Relaxed point defects in In2Pd (Pm-3m)

Each is one defect in a periodic cell, named by the atoms that it adds and removes. Nearby atoms may have rearranged, and its site needn't be the most stable one. Unless it was free, the lattice is the bulk crystal's, which may come from another functional.

One Pd vacancy (In32Pd15), relaxed in r2SCAN:
47
Lattice="6.3521 -6.3521 -6.3521 6.3521 6.3521 -6.3521 6.3521 6.3521 6.3521" pbc="T T T"
Pd 9.528 0 -9.528
In 7.867 1.513 -7.866
In 11.189 1.513 -7.866
Pd 9.528 3.176 -6.352
In 7.932 -1.58 -4.772
In 4.839 1.513 -4.837
In 7.866 1.515 -4.839
In 11.191 1.515 -4.839
In 4.839 4.839 -4.837
In 7.866 4.837 -4.839
In 11.191 4.837 -4.839
In 14.218 4.839 -4.837
Pd 3.176 -3.176 -3.176
Pd 6.293 -3.176 -3.176
Pd 3.176 0 -3.176
Pd 9.528 0.059 -3.176
Pd 3.176 3.176 -3.176
Pd 6.352 3.176 -3.176
Pd 9.528 3.176 -3.176
Pd 12.704 3.176 -3.176
Pd 9.528 6.293 -3.176
In 7.932 -1.58 -1.58
In 7.932 7.932 -1.58
In 11.124 7.932 -1.58
In 1.515 -1.513 -1.513
In 4.837 -1.513 -1.513
In 4.839 1.513 -1.515
In 7.866 1.515 -1.513
In 11.191 1.515 -1.513
In 4.839 4.839 -1.515
In 7.866 4.837 -1.513
In 11.191 4.837 -1.513
In 14.218 4.839 -1.515
Pd 3.176 3.176 -0.059
Pd 9.528 3.176 0
Pd 9.528 9.528 0.059
In 7.867 1.513 1.513
In 11.189 1.513 1.513
In 7.867 4.839 1.513
In 11.189 4.839 1.513
In 7.866 7.866 1.515
In 1.58 1.58 1.58
In 4.772 1.58 1.58
In 4.772 4.772 1.58
Pd 6.411 3.176 3.176
In 4.772 4.772 4.772
In 7.866 7.866 4.837
